Relaxed point defects in AgCuGa2Te2Se2 (C2)

Each is one defect in a periodic cell, named by the atoms that it adds and removes. Nearby atoms may have rearranged, and its site needn't be the most stable one. Unless it was free, the lattice is the bulk crystal's, which may come from another functional.

Cu in place of one Se atom (Ag6Cu7Ga12Se11Te12, charge -2, atomic moments summing to 0.7 μB), relaxed in r2SCAN+rVV10:
48
Lattice="4.2966 -5.78 8.4896 4.2966 5.78 8.4896 -8.2733 0 8.4436" pbc="T T T"
Te 1.962 1.748 4.243
Ga -0.049 0.013 4.26
Cu 2.19 -2.799 6.235
Se 0.143 -1.446 6.208
Ga 2.126 3.106 6.499
Ga -4.302 -0.001 8.389
Ag 0.045 -0.03 8.482
Te 2.318 1.52 8.54
Te -2.129 1.623 8.453
Te 2.168 -3.96 8.567
Cu 4.549 -2.275 9.846
Se -4.122 -1.452 10.44
Se 0.265 4.373 10.47
Cu -2.019 -2.651 10.611
Ga -1.812 3.062 10.58
Cu 2.303 3.051 10.597
Se 0.107 -1.457 10.747
Se 4.362 4.374 10.748
Ga 2.432 -2.451 11.012
Ag 4.106 -0.47 11.568
Ag -4.159 0.1 12.516
Te 2.321 1.428 12.602
Te -2.053 -4.148 12.694
Ga 0.127 0 12.665
Te 6.236 1.33 12.701
Ag 0.001 5.637 12.746
Te -1.893 1.637 12.764
Te 2.161 -4.252 12.982
Se 0.162 -1.424 14.658
Se -4.106 -1.316 14.74
Se -3.988 4.355 14.705
Ga -2.038 -2.579 14.788
Ga 2.38 2.954 14.761
Cu -1.84 3.176 14.784
Cu 2.413 -2.576 14.931
Se 4.446 -1.232 14.95
Se 0.324 4.256 14.94
Te -1.957 1.663 16.823
Ag 0.192 0.016 16.852
Ag 8.471 -0.045 16.981
Ga 4.51 0.082 17.008
Te 2.395 1.62 17.031
Te -2.043 -3.893 17.077
Ga -3.849 -0.242 17.096
Ga -1.857 2.971 19.07
Cu -1.388 -2.679 19.175
Se 0.479 -1.279 19.194
Ga 0.213 0.024 21.249

Cu in place of one Te atom (Ag6Cu7Ga12Se12Te11, charge -1), loosely relaxed in r2SCAN+rVV10:
48
Lattice="4.2966 -5.78 8.4896 4.2966 5.78 8.4896 -8.2733 0 8.4436" pbc="T T T"
Ga 0.152 0.055 4.301
Ag -4.243 -0.011 4.363
Se 0.126 -1.362 6.241
Cu 2.179 -2.667 6.292
Ga 2.097 3.079 6.438
Te 2.195 -4.217 8.364
Ga 4.272 0.004 8.533
Ga -4.138 0.06 8.531
Te -2.03 1.625 8.475
Ag 0.056 -0.139 8.58
Te 2.188 1.617 8.671
Cu -2.104 -2.777 10.424
Ga 2.246 -2.815 10.548
Se -4.091 -1.378 10.544
Se 0.139 4.43 10.524
Se 4.242 -1.327 10.581
Cu 2.277 3.281 10.611
Se 0.095 -1.662 10.709
Ga -1.946 3.06 10.668
Se 4.373 4.392 10.808
Cu 1.173 2.016 12.544
Te -2.157 -4.178 12.609
Ga 0.893 -0.337 12.614
Ag 3.368 0.518 12.578
Ag -3.731 0.081 12.744
Te -6.042 1.633 12.687
Te 2.332 -4.194 12.797
Te 6.179 1.508 12.785
Te -1.424 1.66 12.797
Ga 2.325 3.074 14.284
Se 0.174 -1.478 14.699
Se -4.045 4.329 14.694
Ga -1.927 -2.738 14.798
Cu -1.893 3.202 14.826
Cu 2.328 -2.649 14.871
Se -3.999 -1.379 14.944
Se 4.382 -1.305 14.906
Se 0.197 4.425 15.107
Te 2.358 1.662 16.731
Ag 0.239 -0.054 16.941
Te -1.939 1.62 16.875
Ag -3.931 5.667 16.947
Ga 4.361 0.033 16.951
Te -1.886 -4.083 17.062
Cu -1.938 -2.587 19.142
Ga -1.853 3.023 19.096
Se 0.25 -1.406 19.215
Ga 0.078 -0.018 21.218

Cu in place of one Te atom (Ag6Cu7Ga12Se12Te11, charge -3), loosely relaxed in r2SCAN+rVV10:
48
Lattice="4.2966 -5.78 8.4896 4.2966 5.78 8.4896 -8.2733 0 8.4436" pbc="T T T"
Ga 0.354 0.127 4.271
Se 0.136 -1.328 6.186
Cu 2.19 -2.637 6.252
Ga 2.261 2.785 6.798
Te 2.162 -4.252 8.299
Ga -4.09 0.026 8.428
Te -1.969 1.557 8.452
Ag 0.202 -0.182 8.587
Ga 4.089 0.081 8.767
Te 2.08 1.601 9.641
Cu -2.097 -2.761 10.324
Se 0.056 4.556 10.404
Ga 2.299 -2.902 10.52
Se -4.085 -1.365 10.471
Se 4.356 -1.508 10.597
Ga -1.92 3.084 10.62
Se 0.157 -1.769 10.752
Se 4.408 4.514 10.772
Cu 2.26 3.641 11.34
Cu 1.426 1.631 12.271
Te -2.117 -4.063 12.565
Te -5.911 1.683 12.619
Ag 0.068 -5.74 12.749
Ag -3.628 0.115 12.724
Ag 3.495 0.059 12.749
Te 6.239 1.499 12.742
Te -1.255 1.617 12.681
Te 2.416 -4.244 12.775
Ga 0.917 -0.553 12.789
Ga 2.314 3.093 13.954
Se -3.902 4.301 14.511
Cu -1.78 3.181 14.685
Ga -2.064 -2.738 14.837
Se 0.11 -1.599 14.838
Cu 2.326 -2.692 14.854
Se 4.382 -1.389 14.89
Se -4.061 -1.278 15.019
Se 0.266 4.421 14.967
Te 2.338 1.789 16.577
Ga 4.238 0.067 16.797
Te -2.069 1.666 16.841
Ag -3.998 5.585 16.757
Ag 0.2 0.121 16.851
Te -1.898 -4.198 17
Cu -1.777 -2.657 19.037
Se 0.305 -1.35 19.098
Ga -1.872 3.05 19.069
Ga 0.186 0.005 21.153

Cu in place of one Te atom (Ag6Cu7Ga12Se12Te11, charge -2, atomic moments summing to 0.6 μB), loosely relaxed in r2SCAN+rVV10:
48
Lattice="4.2966 -5.78 8.4896 4.2966 5.78 8.4896 -8.2733 0 8.4436" pbc="T T T"
Ga 0.158 0.051 4.295
Se 0.09 -1.365 6.232
Cu 2.14 -2.664 6.288
Ga 2.083 3.067 6.443
Te 2.161 -4.213 8.367
Ga 4.252 0.011 8.504
Ga -4.139 0.074 8.531
Te -2.023 1.624 8.496
Ag 0.102 -0.117 8.569
Te 2.213 1.666 8.687
Cu -2.043 -2.761 10.451
Ga 2.221 -2.799 10.541
Se -4.07 -1.395 10.526
Se 4.24 -1.327 10.548
Se 0.21 4.357 10.517
Se 0.113 -1.603 10.741
Ga -1.923 3.07 10.704
Cu 2.405 3.089 10.85
Se 4.391 4.428 10.782
Ag 3.336 0.817 12.122
Cu 1.065 1.985 12.543
Te -2.127 -4.175 12.623
Ga 1.051 -0.382 12.717
Ag -3.743 0.059 12.725
Te -6.044 1.628 12.677
Te 2.339 -4.184 12.79
Te 6.172 1.501 12.776
Te -1.452 1.647 12.824
Ag 0.079 5.741 12.799
Ga 2.263 3.021 14.288
Se -4.058 4.335 14.67
Ga -1.955 -2.768 14.84
Se 0.129 -1.518 14.763
Cu -1.906 3.214 14.826
Cu 2.318 -2.644 14.88
Se -4.026 -1.396 14.932
Se 4.382 -1.307 14.909
Se 0.173 4.451 15.105
Te 2.366 1.644 16.794
Ag 0.233 -0.04 16.943
Te -1.944 1.628 16.875
Ag -3.968 5.676 16.904
Ga 4.346 -0.017 16.981
Te -1.913 -4.101 17.102
Ga -1.852 3.035 19.103
Cu -1.933 -2.57 19.153
Se 0.255 -1.403 19.218
Ga 0.089 0 21.205

Cu in place of one Ga atom (Ag6Cu7Ga11Se12Te12, charge -2), relaxed in r2SCAN+rVV10:
48
Lattice="4.2966 -5.78 8.4896 4.2966 5.78 8.4896 -8.2733 0 8.4436" pbc="T T T"
Te 2.081 1.605 4.176
Ga -0.046 0.045 4.291
Se 0.094 -1.44 6.24
Cu 2.197 -2.69 6.416
Ga 2.168 3.029 6.364
Te -2.037 1.638 8.408
Te 2.155 -4.116 8.505
Ag 0.056 -0.104 8.527
Ga -4.086 0.025 8.461
Ag 4.227 5.714 8.474
Ga 4.333 -0.024 8.56
Te 2.248 1.588 8.551
Se -4.071 -1.416 10.438
Se 0.146 4.369 10.429
Se 4.328 -1.454 10.453
Cu 2.25 -2.679 10.614
Cu -1.952 -2.609 10.587
Ga -1.932 3.063 10.594
Cu 2.245 3.122 10.608
Se 0.169 -1.475 10.733
Se 4.34 4.39 10.769
Te -1.978 -4.177 12.638
Ga 0.116 -0.042 12.624
Te 2.285 -4.124 12.716
Ag -4.041 -0.056 12.693
Ag 4.348 -0.092 12.658
Te 2.192 1.587 12.667
Ag 0.191 5.713 12.699
Te -1.887 1.642 12.784
Te 6.48 1.632 12.815
Se 0.177 -1.432 14.664
Se -4.013 4.357 14.661
Ga -1.906 -2.741 14.83
Cu 2.3 -2.69 14.798
Cu -1.888 3.166 14.827
Ga 2.303 3.028 14.851
Se -3.965 -1.401 14.961
Se 4.395 -1.422 14.958
Se 0.23 4.372 14.978
Ag 0.184 -0.064 16.896
Ga 4.493 0.046 16.918
Te -1.932 1.649 16.877
Te -1.854 -4.169 17.028
Te 2.361 1.592 17.031
Cu -1.838 -2.591 19.059
Ga -1.876 3.062 19.075
Se 0.286 -1.393 19.191
Ga 0.254 0.02 21.183

Cu in place of one Ga atom (Ag6Cu7Ga11Se12Te12, charge -1, atomic moments summing to 0.8 μB), relaxed in r2SCAN+rVV10:
48
Lattice="4.2966 -5.78 8.4896 4.2966 5.78 8.4896 -8.2733 0 8.4436" pbc="T T T"
Te 2.089 1.604 4.174
Ga -0.02 0.033 4.273
Se 0.088 -1.436 6.238
Cu 2.2 -2.677 6.416
Ga 2.175 3.027 6.363
Te -2.027 1.627 8.393
Te 2.16 -4.123 8.509
Ag 0.066 -0.108 8.521
Ga -4.095 0.031 8.457
Ag 4.225 5.698 8.47
Ga 4.309 -0.029 8.567
Te 2.241 1.591 8.558
Se -4.072 -1.411 10.433
Se 0.144 4.377 10.429
Se 4.334 -1.454 10.491
Cu -1.95 -2.603 10.589
Cu 2.234 -2.65 10.606
Ga -1.935 3.064 10.583
Cu 2.24 3.129 10.608
Se 0.161 -1.459 10.747
Se 4.339 4.383 10.761
Te -1.972 -4.164 12.633
Te 2.281 -4.131 12.703
Ag -4.047 -0.071 12.703
Ag 4.366 -0.068 12.68
Ga 0.12 -0.023 12.65
Te 2.2 1.592 12.66
Ag 0.174 5.706 12.704
Te -1.905 1.635 12.778
Se 0.186 -1.432 14.672
Se -4.004 4.353 14.655
Ga -1.898 -2.742 14.837
Cu 2.314 -2.696 14.78
Ga 2.295 3.022 14.846
Cu -1.879 3.156 14.825
Se -3.964 -1.407 14.976
Se 4.4 -1.42 14.962
Se 0.225 4.378 14.969
Ag 0.19 -0.06 16.902
Ga 4.47 0.05 16.917
Te -1.935 1.632 16.878
Te -1.866 -4.175 17.026
Te 2.35 1.603 17.035
Cu -1.838 -2.605 19.061
Ga -1.874 3.06 19.068
Se 0.279 -1.401 19.183
Ga 0.261 0.01 21.172
Te -1.775 1.638 21.262

Ga in place of one Se atom (Ag6Cu6Ga13Se11Te12, charge -1), relaxed in r2SCAN+rVV10:
48
Lattice="4.2966 -5.78 8.4896 4.2966 5.78 8.4896 -8.2733 0 8.4436" pbc="T T T"
Ga -0.007 0.019 4.244
Te 2.12 1.547 4.251
Cu 2.17 -2.804 6.236
Se 0.093 -1.464 6.193
Ga 2.137 3.071 6.382
Ga 4.17 -0.195 8.34
Ga -4.106 -0.022 8.405
Te -2.046 1.604 8.418
Ag 0.08 -0.097 8.463
Te 2.24 1.584 8.494
Te 2.184 -3.875 8.601
Se -4.124 -1.516 10.347
Ga 4.852 -1.496 10.253
Se 0.267 4.354 10.421
Cu -2.004 -2.677 10.585
Ga -1.828 3.084 10.562
Cu 2.337 3.077 10.566
Se 4.349 4.405 10.71
Se 0.064 -1.396 10.776
Ga 2.412 -2.265 10.972
Ag 4.014 -0.58 12.493
Ag -3.961 -0.056 12.469
Te -2.039 -4.212 12.631
Te 2.224 1.552 12.627
Ga 0.078 0.044 12.709
Te 6.256 1.378 12.695
Ag 0.088 5.662 12.669
Te 2.223 -4.195 12.846
Te -1.915 1.696 12.767
Se -4.024 -1.482 14.669
Se 0.154 -1.419 14.676
Se -4.039 4.388 14.685
Ga -1.938 -2.744 14.798
Ga 2.316 2.998 14.818
Cu -1.916 3.191 14.824
Cu 2.305 -2.621 14.862
Se 0.245 4.328 14.927
Se 4.41 -1.328 15.024
Te -2.03 1.587 16.784
Ag 0.145 -0.007 16.904
Ag 8.433 0.03 16.936
Te -1.851 -4.175 17.014
Ga 4.553 0.135 17.017
Te 2.369 1.582 17.019
Ga -1.937 2.956 18.998
Cu -1.543 -2.766 19.124
Se 0.404 -1.401 19.161
Ga 0.192 -0.016 21.169

Ga in place of one Se atom (Ag6Cu6Ga13Se11Te12, charge -3), relaxed in r2SCAN+rVV10:
48
Lattice="4.2966 -5.78 8.4896 4.2966 5.78 8.4896 -8.2733 0 8.4436" pbc="T T T"
Ga 0.033 0.022 4.283
Te 2.167 1.571 4.3
Se 0.103 -1.445 6.24
Cu 2.239 -2.581 6.431
Ga 2.177 3.085 6.435
Ga -4.831 -0.008 8.17
Te 2.113 -4.261 8.389
Ga 4.242 -0.035 8.422
Te -2.38 1.567 8.433
Ag -0.125 0.035 8.463
Ag -8.09 0.05 8.489
Te 2.179 1.598 8.534
Se -4.114 -1.499 10.241
Ga 4.376 -1.481 10.303
Se 0.213 4.273 10.428
Ga -1.903 3.012 10.517
Ga 2.303 -2.684 10.556
Cu -2.041 -2.702 10.662
Se 0.081 -1.494 10.673
Cu 2.34 3.017 10.66
Se 4.385 4.376 10.766
Ag -3.92 -0.035 12.307
Ag 4.82 -0.456 12.526
Ga 0.235 -0.065 12.625
Te 2.501 1.274 12.556
Te -1.784 1.605 12.724
Ag 0.112 5.609 12.662
Te 2.245 -4.216 12.776
Te -1.902 -4.099 12.842
Se 0.165 -1.393 14.689
Se -4.046 -1.202 14.692
Ga 2.383 2.85 14.688
Cu -1.78 3.177 14.743
Se -3.935 4.389 14.749
Se 0.414 4.204 14.831
Cu 2.229 -2.74 14.877
Ga -2.048 -2.549 14.986
Se 4.336 -1.475 14.956
Te -2.005 1.68 16.814
Ga 4.391 -0.069 16.933
Ag 0.104 -0.021 16.964
Te 2.361 1.556 17.027
Te -2.242 -3.446 17.438
Ga -1.822 2.994 19.064
Se 0.416 -1.288 19.311
Cu -1.815 -2.147 19.702
Ga 0.36 0.094 21.302
Te -1.725 1.661 21.315

Ga in place of one Se atom (Ag6Cu6Ga13Se11Te12, charge -2, atomic moments summing to 0.7 μB), loosely relaxed in r2SCAN+rVV10:
48
Lattice="4.2966 -5.78 8.4896 4.2966 5.78 8.4896 -8.2733 0 8.4436" pbc="T T T"
Ga 0.03 0.009 4.282
Te 2.15 1.581 4.307
Se 0.094 -1.453 6.242
Cu 2.206 -2.664 6.4
Ga 2.176 3.09 6.445
Ga 4.19 -0.069 8.342
Ga -4.703 0.007 8.272
Te 2.174 -4.24 8.448
Te -2.345 1.565 8.434
Ag -0.105 0.029 8.45
Ag -7.995 0.054 8.459
Te 2.174 1.601 8.546
Ga 4.401 -1.509 10.227
Se -4.126 -1.516 10.263
Se 0.203 4.27 10.418
Ga -1.918 3.016 10.537
Cu -2.023 -2.687 10.641
Ga 2.278 -2.651 10.636
Se 0.081 -1.456 10.68
Cu 2.343 3.04 10.658
Se 4.389 4.384 10.749
Ag -3.934 -0.003 12.305
Ag 4.715 -0.51 12.505
Ga 0.225 -0.033 12.639
Te 2.461 1.342 12.594
Ag 0.106 5.627 12.627
Te -1.797 1.616 12.74
Te 2.243 -4.217 12.81
Te -1.916 -4.096 12.807
Se -4.083 -1.264 14.644
Se 0.171 -1.38 14.684
Ga 2.344 2.898 14.745
Cu -1.79 3.155 14.783
Se 0.344 4.262 14.845
Se -3.937 4.383 14.754
Cu 2.241 -2.715 14.887
Ga -2.032 -2.541 14.935
Se 4.349 -1.45 14.972
Te -2.016 1.628 16.817
Ag 0.132 -0.016 16.957
Ga 4.423 -0.033 16.95
Te 2.368 1.568 17.039
Te -2.116 -3.471 17.391
Ga -1.851 2.965 19.057
Se 0.409 -1.286 19.304
Cu -1.812 -2.175 19.682
Ga 0.366 0.076 21.302
Te -1.768 1.577 21.284

Ga in place of one Te atom (Ag6Cu6Ga13Se12Te11, charge +1), relaxed in r2SCAN+rVV10:
48
Lattice="4.2966 -5.78 8.4896 4.2966 5.78 8.4896 -8.2733 0 8.4436" pbc="T T T"
Ga 0.093 0.086 4.317
Cu 2.175 -2.638 6.326
Se 0.115 -1.327 6.277
Ga 2.114 3.094 6.387
Te 2.155 -4.196 8.372
Ga 4.262 0.017 8.494
Ga -4.144 0.069 8.543
Te -2.046 1.615 8.471
Ag 4.278 5.665 8.535
Ag 0.069 -0.089 8.589
Te 2.188 1.633 8.621
Cu -2.092 -2.707 10.473
Se -4.12 -1.374 10.528
Se 4.254 -1.41 10.48
Cu 2.256 3.347 10.499
Se 0.108 4.456 10.497
Ga 2.219 -2.82 10.57
Se 0.108 -1.586 10.712
Ga -1.932 3.033 10.663
Se 4.35 4.392 10.834
Te -2.153 -4.158 12.595
Ga 0.591 -0.158 12.599
Ga 2.102 1.937 12.553
Ag 3.827 0.005 12.676
Ag -3.814 0.09 12.718
Te -6.089 1.643 12.657
Ag 0.045 -5.765 12.796
Te 2.29 -4.17 12.815
Te 6.223 1.549 12.819
Te -1.496 1.606 12.813
Se 0.196 -1.439 14.676
Ga 2.251 3.249 14.657
Se -4.035 4.344 14.701
Ga -1.94 -2.703 14.766
Cu -1.921 3.152 14.823
Cu 2.273 -2.669 14.898
Se -4.013 -1.365 14.916
Se 4.33 -1.356 14.955
Se 0.134 4.456 15.061
Te 2.262 1.646 16.841
Ga 4.337 0.074 16.941
Te -1.941 1.609 16.88
Te -1.906 -4.109 17.009
Ag 0.174 -0.133 16.959
Cu -1.892 -2.628 19.082
Ga -1.871 3.009 19.085
Se 0.26 -1.442 19.229
Ga 0.095 -0.02 21.206

Ga in place of one Te atom (Ag6Cu6Ga13Se12Te11, charge -1), relaxed in r2SCAN+rVV10:
48
Lattice="4.2966 -5.78 8.4896 4.2966 5.78 8.4896 -8.2733 0 8.4436" pbc="T T T"
Ga 0.103 -0.005 4.294
Se 0.046 -1.419 6.243
Cu 2.154 -2.631 6.276
Ga 2.117 3.058 6.325
Te 2.139 -4.175 8.344
Ag 4.248 5.666 8.435
Ag 0.098 -0.153 8.544
Ga 4.243 0.033 8.486
Te -2.022 1.582 8.491
Te 2.181 1.652 8.527
Ga -4.148 0.066 8.554
Se 0.117 4.523 10.383
Se 4.252 -1.369 10.502
Cu 2.205 3.285 10.458
Ga 2.222 -2.807 10.554
Cu -2.035 -2.606 10.642
Se -4.12 -1.349 10.568
Ga -1.868 3.072 10.648
Se 0.161 -1.523 10.792
Se 4.337 4.409 10.756
Ga 1.795 2.134 12.421
Te -6.064 1.566 12.624
Te -2.139 -4.165 12.668
Ag 3.514 0.112 12.671
Ag -3.642 0.161 12.75
Te 2.327 -4.196 12.789
Ga 0.896 -0.285 12.799
Te 6.178 1.51 12.781
Te -1.28 1.648 12.779
Se -4.031 4.317 14.644
Ga 2.141 2.988 14.692
Se 0.162 -1.522 14.804
Cu -1.887 3.154 14.789
Ga -1.963 -2.751 14.859
Cu 2.301 -2.702 14.893
Se -4.009 -1.365 14.909
Se 4.349 -1.344 14.9
Se 0.138 4.485 15.076
Ga 4.289 0.105 16.876
Te -1.951 1.63 16.875
Ag 0.203 -0.057 16.992
Te 2.279 1.728 17.029
Te -1.924 -4.128 17.074
Cu -1.914 -2.608 19.123
Ga -1.901 3.045 19.094
Se 0.277 -1.456 19.236
Ga 0.087 -0.006 21.19
Ag 4.366 -0.018 21.241

Ga in place of one Te atom (Ag6Cu6Ga13Se12Te11, charge -3), relaxed in r2SCAN+rVV10:
48
Lattice="4.2966 -5.78 8.4896 4.2966 5.78 8.4896 -8.2733 0 8.4436" pbc="T T T"
Te 2.046 1.684 4.146
Ga 0.04 0.02 4.31
Se 0.109 -1.397 6.237
Cu 2.182 -2.617 6.345
Ga 2.162 3.08 6.359
Te 2.085 -4.15 8.442
Ga -4.197 -0.05 8.377
Te -2.107 1.587 8.441
Ag 0.066 -0.084 8.509
Te 2.207 1.667 8.535
Ga 4.24 0.029 8.558
Se -4.123 -1.385 10.478
Cu 2.256 3.27 10.53
Se 0.098 4.371 10.489
Ga 2.161 -2.693 10.627
Cu -2.018 -2.625 10.58
Se 4.243 -1.319 10.593
Ga -1.996 3.013 10.64
Se 4.377 4.47 10.74
Se 0.097 -1.422 10.771
Ga 2.276 1.686 12.19
Te -1.971 -4.121 12.66
Ag -4.107 -0.013 12.735
Ga 0.492 0.19 12.738
Te 2.245 -4.177 12.806
Te -1.9 1.566 12.781
Te 6.419 1.58 12.818
Ag 0.074 5.624 12.826
Ag 4.016 0.138 13.02
Ga 2.459 2.597 14.407
Se -4.003 4.387 14.647
Se 0.151 -1.396 14.708
Cu -1.855 3.193 14.763
Ga -1.901 -2.689 14.862
Cu 2.23 -2.66 14.879
Se -3.998 -1.385 14.997
Se 0.308 4.231 15.001
Se 4.362 -1.414 15.07
Ag 0.166 -0.02 16.931
Ag 8.536 -0.024 16.915
Te -1.992 1.663 16.881
Ga 4.262 0.054 17.046
Te 2.293 1.693 16.976
Te -1.888 -4.099 17.051
Cu -1.926 -2.518 19.056
Ga -1.885 3.062 19.099
Se 0.246 -1.371 19.208
Ga 0.26 0.068 21.179

Ga in place of one Te atom (Ag6Cu6Ga13Se12Te11, charge -2, atomic moments summing to 0.6 μB), relaxed in r2SCAN+rVV10:
48
Lattice="4.2966 -5.78 8.4896 4.2966 5.78 8.4896 -8.2733 0 8.4436" pbc="T T T"
Ga 0.075 0.022 4.309
Cu 2.145 -2.637 6.283
Se 0.083 -1.361 6.276
Ga 2.13 3.068 6.361
Te 2.094 -4.175 8.368
Ga -4.157 0.004 8.482
Ga 4.232 0.029 8.491
Te -2.062 1.576 8.471
Ag 0.098 -0.097 8.582
Te 2.199 1.676 8.564
Se 0.099 4.424 10.421
Se -4.127 -1.39 10.521
Se 4.254 -1.404 10.482
Cu 2.258 3.307 10.509
Ga 2.183 -2.783 10.57
Cu -2.004 -2.594 10.653
Ga -1.96 3.031 10.662
Se 4.377 4.499 10.725
Se 0.164 -1.461 10.812
Ga 2.205 1.994 12.395
Te -6.145 1.634 12.624
Te -2.067 -4.142 12.685
Ag 3.697 -0.047 12.747
Ag -3.872 0.094 12.729
Te 2.278 -4.191 12.793
Ga 0.81 -0.025 12.779
Te 6.224 1.518 12.786
Te -1.593 1.569 12.763
Ag 0.069 5.69 12.754
Ga 2.263 2.892 14.644
Se -4.027 4.341 14.625
Se 0.176 -1.45 14.761
Cu -1.899 3.145 14.752
Ga -1.914 -2.707 14.866
Cu 2.257 -2.701 14.89
Se -4.015 -1.396 14.936
Se 4.339 -1.388 14.979
Se 0.189 4.373 15.035
Ag 8.537 -0.052 16.867
Ag 0.184 -0.022 16.948
Te -1.979 1.646 16.869
Ga 4.263 0.068 16.956
Te -1.896 -4.13 17.055
Te 2.284 1.722 17.05
Cu -1.885 -2.585 19.087
Ga -1.92 3.052 19.094
Se 0.249 -1.394 19.215
Ga 0.134 0.05 21.18

Ga in place of one Ag atom (Ag5Cu6Ga13Se12Te12, charge +2), loosely relaxed in r2SCAN+rVV10:
48
Lattice="4.2966 -5.78 8.4896 4.2966 5.78 8.4896 -8.2733 0 8.4436" pbc="T T T"
Ga 0.058 0.094 4.231
Se 0.103 -1.42 6.154
Cu 2.193 -2.663 6.372
Ga 2.128 3.018 6.438
Te 2.16 -4.206 8.444
Ga -4.045 -0.077 8.447
Ag 0.026 -0.076 8.416
Te -2.093 1.634 8.401
Ga 4.294 -5.722 8.491
Ga 4.287 0.016 8.48
Te 2.207 1.581 8.589
Se -4.035 -1.436 10.447
Se 4.341 -1.424 10.448
Se 0.117 4.332 10.449
Cu -1.921 -2.629 10.584
Ga -1.977 3.025 10.613
Cu 2.25 3.176 10.577
Se 4.356 4.463 10.585
Ga 2.261 -2.687 10.673
Se 0.175 -1.389 10.71
Te -1.954 -4.169 12.618
Te -6.129 1.648 12.648
Te 2.221 1.635 12.628
Ag -4.041 -0.087 12.684
Ag 4.318 -0.084 12.688
Ga 0.156 0.034 12.713
Ag 0.138 5.663 12.695
Te 2.259 -4.167 12.808
Te -1.916 1.626 12.802
Te 6.438 1.643 12.789
Se 0.17 -1.413 14.7
Ga -1.936 -2.695 14.758
Cu 2.274 -2.629 14.835
Ga 2.316 3.03 14.818
Cu -1.913 3.17 14.846
Se -3.996 4.457 14.84
Se -4.001 -1.411 14.95
Se 4.387 -1.414 14.953
Se 0.23 4.338 14.951
Te -1.899 1.579 16.842
Te -1.847 -4.208 16.997
Ag 0.256 -0.088 16.981
Ga 4.351 -0.067 16.959
Te 2.394 1.635 17.023
Ga -1.794 3.013 18.996
Cu -1.852 -2.655 19.062
Se 0.248 -1.424 19.265
Ga 0.251 0.087 21.189

Ga in place of one Cu atom (Ag6Cu5Ga13Se12Te12, charge +2), loosely relaxed in r2SCAN+rVV10:
48
Lattice="4.2966 -5.78 8.4896 4.2966 5.78 8.4896 -8.2733 0 8.4436" pbc="T T T"
Te 2.106 1.595 4.173
Ga -0.002 0.073 4.291
Se 0.1 -1.402 6.22
Ga 2.167 3.122 6.29
Cu 2.209 -2.607 6.363
Te 2.191 -4.129 8.406
Te -2.043 1.649 8.392
Ag 0.02 -0.085 8.483
Ga -4.096 0.035 8.467
Te 2.237 1.555 8.464
Se -4.069 -1.42 10.427
Se 4.333 -1.436 10.482
Se 0.145 4.4 10.456
Ga 2.235 -2.736 10.609
Cu -1.969 -2.64 10.574
Ga -2.007 2.998 10.606
Ga 2.236 3.065 10.595
Se 0.151 -1.427 10.705
Se 4.334 4.389 10.738
Te -1.989 -4.152 12.627
Ag -4.045 -0.097 12.674
Ag 4.374 -0.072 12.684
Ga 0.065 -0.032 12.672
Te 2.2 1.578 12.741
Ag 0.118 5.715 12.734
Te 2.248 -4.135 12.808
Te -1.92 1.627 12.799
Te 6.479 1.636 12.823
Se 0.176 -1.405 14.671
Se -4.006 4.369 14.654
Ga -1.897 -2.747 14.83
Cu 2.276 -2.604 14.839
Cu -1.899 3.17 14.824
Ga 2.295 3.135 14.92
Se -3.96 -1.396 14.951
Se 4.385 -1.386 14.967
Se 0.206 4.388 14.978
Ag 0.184 -0.092 16.928
Ga 4.444 0.077 16.901
Te -1.915 1.627 16.851
Ag -3.994 5.706 16.886
Te -1.854 -4.163 17.022
Ga -3.894 -0.036 16.957
Te 2.333 1.598 17.03
Cu -1.826 -2.64 19.068
Ga -1.804 2.98 19.052
Se 0.271 -1.396 19.198
Ga 0.262 0.031 21.173
